Relaxed structures: Pnnm Bi2O2S(021) on Pnma MoO3(100)

1 cell of Bi2O2S(021) on 4 of MoO3(100), with [100] along [001]; the film is strained by +4.0% and +0.8% in the plane and −2.2% along its normal. The learned potential PET-MAD placed the film on the substrate, for up to three pairs of terminations. DFT then relaxed up to 6 Å on each side of the interface, with the rest of the substrate held and the rest of the film rigid, and the same atoms of each slab alone.

The interface (28 Bi, 24 Mo, 100 O and 14 S atoms), relaxed in r2SCAN+rVV10:
166
Lattice="0 3.9015 0 -14.7475 0 0 0 0 57.6" pbc="T T F"
O -13.828 0.112 7.095
O -10.141 0.112 7.095
O -6.455 0.112 7.095
O -2.768 0.112 7.095
Mo -13.828 0.282 8.751
Mo -10.141 0.282 8.751
Mo -6.454 0.282 8.751
Mo -2.768 0.282 8.751
O -13.829 2.015 8.967
O -10.143 2.015 8.967
O -6.456 2.015 8.967
O -2.769 2.015 8.967
O -11.986 3.886 9.292
O -8.299 3.886 9.292
O -4.612 3.886 9.292
O -0.925 3.886 9.292
O -13.83 0.001 11.129
O -10.143 0.001 11.129
O -6.456 0.001 11.129
O -2.769 0.001 11.129
O -11.987 1.88 11.429
O -8.3 1.88 11.429
O -4.614 1.88 11.429
O -0.927 1.88 11.429
Mo -11.983 3.609 11.656
Mo -8.297 3.609 11.656
Mo -4.61 3.609 11.656
Mo -0.923 3.609 11.656
O -11.982 3.767 13.321
O -8.296 3.767 13.321
O -4.609 3.767 13.321
O -0.922 3.767 13.321
O -13.826 1.817 13.916
O -10.139 1.817 13.916
O -6.452 1.817 13.916
O -2.765 1.817 13.916
Mo -13.826 1.651 15.582
Mo -10.139 1.651 15.582
Mo -6.452 1.651 15.582
Mo -2.765 1.651 15.582
O -13.826 3.819 15.805
O -10.139 3.819 15.805
O -6.452 3.819 15.805
O -2.765 3.819 15.805
O -11.982 1.95 16.113
O -8.296 1.95 16.113
O -4.609 1.95 16.113
O -0.922 1.95 16.113
O -13.826 1.951 17.933
O -10.139 1.951 17.933
O -6.452 1.951 17.933
O -2.765 1.951 17.933
O -11.982 0.082 18.241
O -8.296 0.082 18.241
O -4.609 0.082 18.241
O -0.922 0.082 18.241
Mo -11.982 2.25 18.463
Mo -8.296 2.25 18.463
Mo -4.609 2.25 18.463
Mo -0.922 2.25 18.463
O -11.982 2.085 20.13
O -8.296 2.085 20.13
O -4.609 2.085 20.13
O -0.922 2.085 20.13
O -13.826 0.134 20.724
O -10.139 0.134 20.724
O -6.452 0.134 20.724
O -2.765 0.134 20.724
Mo -13.842 0.308 22.384
Mo -10.121 0.319 22.383
Mo -6.434 0.304 22.384
Mo -2.765 0.298 22.387
O -13.833 2.04 22.602
O -10.135 2.049 22.59
O -6.43 2.035 22.607
O -2.761 2.03 22.611
O -11.987 0.031 22.926
O -8.278 0.021 22.897
O -4.598 0.006 22.934
O -0.925 0.007 22.923
O -13.831 3.894 24.743
O -10.124 3.895 24.66
O -6.44 3.887 24.754
O -2.763 3.882 24.771
O -11.982 1.9 25.043
O -8.294 1.882 25.055
O -4.601 1.882 25.116
O -0.914 1.873 25.096
Mo -11.974 3.647 25.182
Mo -8.29 3.637 25.262
Mo -4.606 3.636 25.322
Mo -0.928 3.624 25.312
O -8.34 3.787 26.925
O -11.83 3.867 26.856
O -0.938 3.747 26.984
O -4.623 3.777 26.996
Bi -11.154 1.894 28.843
O -10.041 0.166 29.404
O -2.507 0.966 29.437
S -13.325 0.487 29.532
Bi -1.501 3.116 30.059
Bi -4.566 0.929 30.299
O -3.568 2.863 30.889
O -10.939 2.165 31.011
S -7.03 2.771 31.165
Bi -9.87 0.123 31.574
Bi -13.098 2.034 31.837
S -0.856 0.368 32.471
O -4.564 0.863 32.498
O -11.979 0.257 32.588
Bi -6.852 1.075 33.304
Bi -3.637 2.911 33.351
O -13.096 2.226 34.224
S -9.322 2.414 34.161
O -5.641 2.748 34.165
Bi -12.051 0.213 34.872
Bi -0.47 2.162 34.961
O -14.178 0.314 35.689
S -3.106 0.562 35.696
O -6.805 0.752 35.731
Bi -8.935 0.827 36.545
Bi -5.773 2.771 36.468
O -0.499 2.268 37.299
S -11.566 2.5 37.294
O -7.892 2.696 37.274
Bi -14.21 0.213 38.025
Bi -2.63 2.162 38.114
O -1.589 0.314 38.842
S -5.265 0.562 38.849
O -8.964 0.752 38.885
Bi -7.932 2.771 39.621
Bi -11.094 0.827 39.698
S -13.725 2.5 40.447
O -10.051 2.696 40.428
O -2.659 2.268 40.452
Bi -1.622 0.213 41.178
Bi -4.789 2.162 41.267
O -3.749 0.314 41.995
S -7.425 0.562 42.002
O -11.124 0.752 42.038
Bi -10.091 2.771 42.774
Bi -13.254 0.827 42.852
O -4.818 2.268 43.605
S -1.136 2.5 43.601
O -12.21 2.696 43.581
Bi -3.781 0.213 44.332
Bi -6.948 2.162 44.42
O -5.908 0.314 45.148
S -9.584 0.562 45.156
O -13.283 0.752 45.191
Bi -0.579 0.837 45.918
Bi -12.102 2.913 46.008
O -14.396 2.73 46.741
O -7.025 2.244 46.765
S -3.37 2.351 46.796
Bi -5.913 0.141 47.46
Bi -9.129 2.148 47.799
S -11.971 0.728 48.179
O -0.633 0.809 48.316
O -8.05 0.276 48.352
Bi -14.325 2.775 48.921
Bi -2.682 1.037 49.119
O -1.691 2.784 49.796
S -5.681 2.407 49.858
O -8.914 2.215 49.982
Bi -7.747 0.052 50.493

The strained slab of Pnnm Bi2O2S(021) alone (28 Bi, 28 O and 14 S atoms), relaxed in r2SCAN+rVV10:
70
Lattice="0 3.9015 0 -14.7475 0 0 0 0 35.84" pbc="T T F"
Bi -11.22 2.434 7.062
O -10.002 0.268 7.557
S -13.216 0.18 7.681
O -2.517 0.812 7.776
Bi -1.526 2.977 8.446
Bi -4.621 0.818 8.669
O -10.872 2.246 9.203
O -3.586 2.754 9.247
S -7.023 2.689 9.404
Bi -9.746 0.235 9.704
Bi -12.98 2.264 10.143
O -11.92 0.277 10.819
S -0.787 0.283 10.766
O -4.543 0.79 10.827
Bi -6.879 1.044 11.627
Bi -3.634 2.813 11.671
O -13.045 2.265 12.443
S -9.281 2.487 12.417
O -5.643 2.723 12.448
Bi -12.006 0.233 13.145
Bi -0.425 2.183 13.234
O -14.133 0.334 13.962
S -3.061 0.583 13.969
O -6.761 0.773 14.005
Bi -5.728 2.791 14.741
Bi -8.891 0.848 14.819
O -7.847 2.716 15.548
O -0.455 2.288 15.572
S -11.521 2.521 15.568
Bi -14.165 0.233 16.299
Bi -2.585 2.183 16.387
O -1.544 0.334 17.115
S -5.221 0.583 17.123
O -8.92 0.773 17.158
Bi -7.887 2.791 17.895
Bi -11.05 0.848 17.972
O -2.614 2.288 18.725
S -13.68 2.521 18.721
O -10.006 2.716 18.701
Bi -1.577 0.233 19.452
Bi -4.744 2.183 19.54
O -3.704 0.334 20.268
S -7.38 0.583 20.276
O -11.079 0.773 20.311
Bi -10.046 2.791 21.048
Bi -13.209 0.848 21.125
O -4.773 2.288 21.879
S -1.092 2.521 21.874
O -12.165 2.716 21.854
Bi -3.736 0.233 22.605
Bi -6.903 2.183 22.694
O -5.863 0.334 23.422
S -9.539 0.583 23.429
O -13.238 0.773 23.464
Bi -0.534 0.857 24.191
Bi -12.057 2.934 24.281
O -6.98 2.264 25.039
O -14.351 2.751 25.015
S -3.325 2.371 25.069
Bi -5.868 0.162 25.733
Bi -9.084 2.169 26.072
S -11.926 0.749 26.453
O -8.005 0.297 26.625
O -0.588 0.83 26.589
Bi -14.28 2.796 27.195
Bi -2.637 1.058 27.392
S -5.636 2.428 28.132
O -1.646 2.804 28.07
O -8.87 2.235 28.255
Bi -7.702 0.073 28.767
